Relaxed structures: Pm-3m CoAl(110) on R-3m Sb(01-15)

11 cells of CoAl(110) on 4 of Sb(01-15), with [2-21] along [2-1-10]; the film is strained by +4.8% and −2.2% in the plane and +0.1% along its normal. The learned potential PET-MAD placed the film on the substrate, for up to three pairs of terminations. DFT then relaxed up to 6 Å on each side of the interface, with the rest of the substrate held and the rest of the film rigid, and the same atoms of each slab alone.

The interface (66 Al, 66 Co and 48 Sb atoms), relaxed in r2SCAN+rVV10:
180
Lattice="-8.6593 0 0 0 -14.6061 0 0 0 35.84" pbc="T T F"
Sb -8.657 -11.33 6.824
Sb -4.328 -11.33 6.824
Sb -6.492 -4.027 6.824
Sb -2.163 -4.027 6.824
Sb -6.493 -13.11 7.534
Sb -2.163 -13.11 7.534
Sb -8.658 -5.807 7.534
Sb -4.328 -5.807 7.534
Sb -6.499 -8.277 8.644
Sb -2.17 -8.277 8.644
Sb -4.334 -0.974 8.644
Sb -0.005 -0.974 8.644
Sb -4.333 -10.05 9.386
Sb -0.004 -10.05 9.386
Sb -6.498 -2.747 9.386
Sb -2.168 -2.747 9.386
Sb -6.501 -12.43 10.404
Sb -2.171 -12.43 10.404
Sb -4.336 -5.127 10.404
Sb -0.006 -5.127 10.404
Sb -4.335 -14.217 11.184
Sb -0.006 -14.217 11.184
Sb -6.5 -6.914 11.184
Sb -2.171 -6.914 11.184
Sb -2.175 -1.959 12.42
Sb -4.356 -9.162 12.532
Sb -0.022 -9.222 12.461
Sb -6.554 -1.901 12.528
Sb -6.494 -10.983 13.179
Sb -2.169 -11.011 13.158
Sb -4.324 -3.707 13.171
Sb -0.022 -3.725 13.178
Sb -0.07 -13.158 14.127
Sb -4.462 -13.26 14.176
Sb -6.57 -6 14.278
Sb -2.361 -5.831 14.284
Sb -0.078 -7.72 15.032
Sb -6.613 -0.394 15.018
Sb -2.123 -0.386 14.961
Sb -4.388 -7.724 15.078
Sb -8.144 -11.861 16.939
Sb -2.312 -10.304 16.911
Sb -6.694 -9.072 16.941
Sb -5.882 -4.178 16.884
Sb -0.061 -2.55 16.896
Sb -4.408 -1.558 16.875
Sb -3.52 -13.073 16.956
Sb -1.252 -5.464 17.002
Co -4.101 -14.554 18.964
Al -1.631 -13.927 19.007
Al -5.674 -12.539 19.009
Co -7.198 -10.545 19.029
Al -0.194 -8.545 19.046
Al -4.088 -7.245 18.962
Al -3.316 -4.609 19.022
Co -0.955 -3.921 19.034
Al -2.476 -1.955 19.028
Al -6.512 -0.582 18.987
Co -7.996 -13.177 19.071
Co -3.308 -11.84 19.076
Al -4.834 -9.886 19.053
Co -2.523 -9.227 19.128
Co -6.456 -7.939 19.105
Co -1.72 -6.57 19.127
Al -7.947 -5.96 19.056
Co -5.632 -5.256 19.102
Al -7.23 -3.273 19.134
Co -4.859 -2.602 19.064
Co -0.156 -1.316 19.087
Al -0.942 -11.209 19.162
Al -8.409 -14.549 21.029
Co -6.05 -13.883 21.031
Al -3.69 -13.225 21.01
Al -7.625 -11.884 21.038
Co -5.267 -11.228 21.048
Al -6.841 -9.241 21.046
Al -1.337 -5.243 21.044
Co -2.914 -3.258 21.046
Al -0.546 -2.606 21.046
Al -4.482 -1.263 21.015
Co -2.12 -0.605 21.037
Co -1.339 -12.567 21.066
Al -2.905 -10.556 21.072
Co -0.533 -9.887 21.087
Co -4.479 -8.562 21.062
Al -2.125 -7.9 21.068
Co -8.419 -7.244 21.078
Al -6.048 -6.587 21.053
Co -3.702 -5.919 21.06
Co -7.639 -4.6 21.074
Al -5.267 -3.93 21.053
Co -6.832 -1.927 21.064
Co -4.086 -14.547 23.024
Al -1.726 -13.89 23.038
Co -8.023 -13.222 23.033
Al -5.66 -12.558 23.031
Co -3.302 -11.9 23.037
Al -0.938 -11.231 23.044
Co -7.233 -10.567 23.039
Al -4.873 -9.9 23.039
Co -6.447 -7.91 23.044
Al -4.088 -7.242 23.045
Co -1.727 -6.575 23.047
Al -8.025 -5.918 23.049
Co -5.665 -5.252 23.045
Al -3.303 -4.587 23.036
Co -0.941 -3.924 23.04
Al -7.236 -3.259 23.042
Co -4.873 -2.591 23.036
Al -2.514 -1.933 23.032
Co -0.15 -1.267 23.036
Al -6.446 -0.601 23.036
Co -2.511 -9.235 23.052
Al -0.149 -8.569 23.053
Al -8.417 -14.547 25.037
Co -6.055 -13.883 25.026
Al -3.694 -13.22 25.037
Co -1.331 -12.556 25.026
Al -7.63 -11.892 25.037
Co -5.267 -11.228 25.026
Al -2.907 -10.564 25.037
Co -0.544 -9.9 25.026
Al -6.843 -9.236 25.037
Co -4.48 -8.572 25.026
Al -2.119 -7.908 25.037
Co -8.416 -7.244 25.026
Al -6.056 -6.58 25.037
Co -3.693 -5.916 25.026
Al -1.332 -5.253 25.037
Co -7.629 -4.589 25.026
Al -5.268 -3.925 25.037
Co -2.906 -3.261 25.026
Al -0.545 -2.597 25.037
Co -6.842 -1.933 25.026
Al -4.481 -1.269 25.037
Co -2.119 -0.605 25.026
Co -4.087 -14.549 26.988
Al -1.726 -13.883 27.024
Co -8.023 -13.221 26.988
Al -5.662 -12.555 27.024
Co -3.3 -11.893 26.988
Al -0.939 -11.227 27.024
Co -7.236 -10.565 26.988
Al -4.875 -9.9 27.024
Co -2.513 -9.237 26.988
Al -0.152 -8.572 27.024
Co -6.449 -7.909 26.988
Al -4.088 -7.244 27.024
Co -1.726 -6.582 26.988
Al -8.024 -5.916 27.024
Co -5.662 -5.254 26.988
Al -3.301 -4.588 27.024
Co -0.938 -3.926 26.988
Al -7.237 -3.261 27.024
Co -4.874 -2.598 26.988
Al -2.513 -1.933 27.024
Co -0.151 -1.27 26.988
Al -6.449 -0.605 27.024
Co -6.054 -13.885 28.919
Co -1.331 -12.557 28.919
Co -5.267 -11.229 28.919
Co -0.543 -9.901 28.919
Co -4.479 -8.573 28.919
Co -8.415 -7.245 28.919
Co -3.692 -5.918 28.919
Co -7.628 -4.59 28.919
Co -2.905 -3.262 28.919
Co -6.841 -1.934 28.919
Co -2.118 -0.606 28.919
Al -8.416 -14.546 29.067
Al -3.693 -13.218 29.067
Al -7.629 -11.89 29.067
Al -2.905 -10.562 29.067
Al -6.842 -9.235 29.067
Al -2.118 -7.907 29.067
Al -6.054 -6.579 29.067
Al -1.331 -5.251 29.067
Al -5.267 -3.923 29.067
Al -0.544 -2.595 29.067
Al -4.48 -1.268 29.067

The strained slab of Pm-3m CoAl(110) alone (66 Al and 66 Co atoms), relaxed in r2SCAN+rVV10:
132
Lattice="-8.6593 0 0 0 -14.6061 0 0 0 24" pbc="T T F"
Al -1.726 -13.9 6.936
Al -5.663 -12.572 6.936
Al -0.939 -11.244 6.936
Al -4.875 -9.916 6.936
Al -0.152 -8.588 6.936
Al -4.088 -7.26 6.936
Al -8.024 -5.933 6.936
Al -3.301 -4.605 6.936
Al -7.237 -3.277 6.936
Al -2.514 -1.949 6.936
Al -6.45 -0.621 6.936
Co -4.088 -14.564 7.108
Co -8.024 -13.236 7.108
Co -3.301 -11.908 7.108
Co -7.237 -10.58 7.108
Co -2.514 -9.253 7.108
Co -6.45 -7.925 7.108
Co -1.726 -6.597 7.108
Co -5.662 -5.269 7.108
Co -0.939 -3.941 7.108
Co -4.875 -2.613 7.108
Co -0.152 -1.286 7.108
Al -8.418 -14.564 9.005
Co -6.056 -13.9 9.029
Al -3.695 -13.236 9.005
Co -1.333 -12.572 9.029
Al -7.631 -11.908 9.005
Co -5.269 -11.244 9.029
Al -2.908 -10.58 9.005
Co -0.546 -9.916 9.029
Al -6.844 -9.252 9.006
Co -4.482 -8.589 9.029
Al -2.12 -7.925 9.005
Co -8.418 -7.261 9.029
Al -6.056 -6.597 9.005
Co -3.695 -5.933 9.029
Al -1.333 -5.269 9.005
Co -7.631 -4.605 9.029
Al -5.269 -3.941 9.005
Co -2.907 -3.277 9.029
Al -0.546 -2.613 9.005
Co -6.844 -1.95 9.029
Al -4.482 -1.286 9.005
Co -2.12 -0.622 9.029
Co -4.088 -14.564 11.008
Al -1.727 -13.9 10.997
Co -8.024 -13.236 11.008
Al -5.663 -12.572 10.997
Co -3.301 -11.908 11.008
Al -0.939 -11.244 10.997
Co -7.237 -10.581 11.008
Al -4.875 -9.916 10.997
Co -2.514 -9.253 11.008
Al -0.152 -8.589 10.997
Co -6.45 -7.925 11.008
Al -4.088 -7.261 10.997
Co -1.727 -6.597 11.008
Al -8.024 -5.933 10.997
Co -5.663 -5.269 11.008
Al -3.301 -4.605 10.997
Co -0.939 -3.941 11.008
Al -7.237 -3.277 10.997
Co -4.875 -2.614 11.008
Al -2.514 -1.95 10.997
Co -0.152 -1.286 11.008
Al -6.45 -0.622 10.997
Al -8.418 -14.564 12.999
Co -6.056 -13.9 12.988
Al -3.695 -13.236 12.999
Co -1.333 -12.572 12.988
Al -7.631 -11.909 12.999
Co -5.268 -11.245 12.988
Al -2.908 -10.581 12.999
Co -0.545 -9.917 12.988
Al -6.844 -9.253 12.999
Co -4.481 -8.589 12.988
Al -2.12 -7.925 12.999
Co -8.417 -7.261 12.988
Al -6.056 -6.597 12.999
Co -3.694 -5.933 12.988
Al -1.333 -5.269 12.999
Co -7.63 -4.605 12.988
Al -5.269 -3.942 12.999
Co -2.907 -3.278 12.988
Al -0.546 -2.614 12.999
Co -6.843 -1.95 12.988
Al -4.482 -1.286 12.999
Co -2.12 -0.622 12.988
Co -4.088 -14.565 14.95
Al -1.727 -13.9 14.987
Co -8.024 -13.238 14.95
Al -5.663 -12.572 14.987
Co -3.301 -11.91 14.95
Al -0.94 -11.244 14.987
Co -7.237 -10.582 14.95
Al -4.876 -9.916 14.987
Co -2.514 -9.254 14.95
Al -0.153 -8.589 14.987
Co -6.45 -7.926 14.95
Al -4.089 -7.261 14.987
Co -1.727 -6.598 14.95
Al -8.025 -5.933 14.987
Co -5.663 -5.271 14.95
Al -3.302 -4.605 14.987
Co -0.939 -3.943 14.95
Al -7.238 -3.277 14.987
Co -4.875 -2.615 14.95
Al -2.514 -1.95 14.987
Co -0.152 -1.287 14.95
Al -6.45 -0.622 14.987
Co -6.055 -13.902 16.882
Co -1.332 -12.574 16.882
Co -5.268 -11.246 16.882
Co -0.544 -9.918 16.882
Co -4.48 -8.59 16.882
Co -8.416 -7.262 16.882
Co -3.693 -5.935 16.882
Co -7.629 -4.607 16.882
Co -2.906 -3.279 16.882
Co -6.842 -1.951 16.882
Co -2.119 -0.623 16.882
Al -8.417 -14.563 17.029
Al -3.694 -13.235 17.029
Al -7.63 -11.907 17.029
Al -2.906 -10.579 17.029
Al -6.843 -9.252 17.029
Al -2.119 -7.924 17.029
Al -6.055 -6.596 17.029
Al -1.332 -5.268 17.029
Al -5.268 -3.94 17.029
Al -0.545 -2.612 17.029
Al -4.481 -1.285 17.029
